Relaxed surfaces of CoNi3Si4 (P21/m)

Miller indices refer to the conventional cell with roughly a = 5.3 Å, b = 3.2 Å, c = 11.5 Å, beta = 90.1°. A slab's termination, or an adsorbate's site, needn't be the most stable one. Unless it was free, the lattice is the bulk crystal's, which may come from another functional.

A (011) slab (8 Co, 24 Ni and 32 Si atoms), relaxed in r2SCAN with the first 24 atoms held:
64
Lattice="5.1233 0 0 -0.0324 11.7642 0 0 0 26.7898" pbc="T T F"
Si 3.481 2.887 11.16
Co 5.07 9.408 11.345
Ni 2.501 10.058 11.532
Si 0.91 4.78 11.706
Si 4.212 11.509 11.95
Ni 2.578 6.251 12.13
Ni 0.02 6.877 12.311
Si 1.577 1.576 12.478
Si 3.514 8.383 12.745
Ni 5.071 3.081 12.912
Ni 2.513 3.707 13.093
Si 0.846 10.214 13.273
Si 4.181 5.178 13.517
Ni 2.557 11.665 13.691
Co 0.021 0.551 13.879
Si 1.61 7.071 14.063
Si 3.481 1.985 14.292
Co 5.07 8.505 14.476
Ni 2.501 9.155 14.663
Si 0.91 3.877 14.838
Si 4.212 10.606 15.082
Ni 2.578 5.349 15.262
Ni 0.02 5.975 15.442
Si 1.577 0.673 15.61
Si 0.889 0.289 7.249
Ni 2.611 1.64 7.662
Co 0.065 2.246 7.903
Si 1.65 8.827 7.99
Si 3.502 3.646 8.124
Co -0.01 10.247 8.307
Ni 2.467 10.868 8.415
Si 0.869 5.618 8.655
Si 4.177 0.514 8.795
Ni 2.551 7.081 9.093
Ni 0.049 7.709 9.124
Si 1.627 2.525 9.423
Si 3.53 9.196 9.56
Ni 5.07 3.966 9.843
Ni 2.526 4.626 9.958
Si 0.866 11.106 10.156
Si 4.191 6.096 10.369
Ni 2.59 0.794 10.607
Co 0.017 1.443 10.676
Si 1.581 7.959 10.935
Si 3.543 7.486 15.885
Ni 5.084 2.201 16.087
Ni 2.509 2.806 16.201
Si 0.862 9.278 16.396
Si 4.146 4.292 16.646
Ni 2.541 10.745 16.835
Co -0.016 11.399 16.998
Si 1.57 6.224 17.247
Si 3.478 1.056 17.355
Co 5.013 7.654 17.665
Ni 2.485 8.307 17.712
Si 0.928 3.156 17.998
Si 4.215 9.696 18.028
Ni 2.614 4.55 18.42
Ni 5.089 5.167 18.507
Si 1.588 0.004 18.617
Si 3.433 6.626 18.843
Ni 5.041 1.42 18.904
Ni 2.495 2.019 19.075
Si 4.179 3.361 19.606
